Nb3Mo3Ge2Si (P-62m)

This crystal was derived from Ti3Mo3Ge2Si (P-62m; itself a constructed crystal) by replacing Ti by Nb.

Method
The geometry is from r2SCAN (500 eV cutoff) under symmetry constraints. Values from the hybrid HSE06 and PBEsol follow a separate relaxation.

Computing times, on virtual CPUs of a shared AMD EPYC server
Method | k-points | One run
r2SCAN | 6×6×11 | 62 s on 1 CPU
PBEsol | 6×6×11 | 40 s on 1 CPU
r2SCAN+SOC | 6×6×11 | 98 s on 2 CPUs
HSE06 | 6×6×10 | 63 s on 8 CPUs
HSE12s | 6×6×10 | 67 s on 8 CPUs
One run is the wall time to compute the 9-atom cell from scratch, at fixed geometry with those k-points, plus any analysis of its bands, orbitals and charges, which differs between methods.

The resistivity is only the part that phonons cause in a perfect, ordered crystal, by the Boltzmann equation with harmonic phonons and no thermal expansion. In tests, half of 74 compounds measured 1.1 to 2 times r2SCAN's value, or 1.2 to 2.1 times PBEsol's, in part from their defects. A quarter measured more, carbides often several times as much, and a few about a third less than was computed. The mean over directions is the inverse of the mean conductivity, and is near a polycrystal's value. HSE06 tends to make a metal's bands too wide and its moments too large, so a GGA is often nearer to measurement.

Properties
Formation energy (eV/atom): r2SCAN gives −0.487, HSE06 gives −0.542, PBEsol gives −0.500
Volume per atom (Å³): r2SCAN gives 15.75, HSE06 gives 15.53, PBEsol gives 15.47
Resistivity from phonons at 300 K (mean over directions), in μΩ cm: r2SCAN gives 67, PBEsol gives 61
Bulk modulus (GPa): PBEsol gives 225

It has no band gap in r2SCAN, and the states at the Fermi level are mainly Mo d and Nb d. It has none in HSE06 or HSE12s either. The machine-learned potential SevenNet-0 disagrees on the bulk modulus, giving 165 GPa.

Stability
At 0 K, r2SCAN finds no imaginary vibration in a supercell of 144 atoms, though the machine-learned potential SevenNet-0 finds it unstable, with imaginary vibration in a supercell of 36 atoms (down to 51i cm⁻¹).

Structure
Hexagonal, P-62m (No. 189), with a = 7.001 Å, c = 3.339 Å
Si 1a (0, 0, 0)
Nb 3f (0, 0.3979, 0)
Ge 2d (1/3, 2/3, 1/2)
Mo 3g (0, 0.7441, 1/2)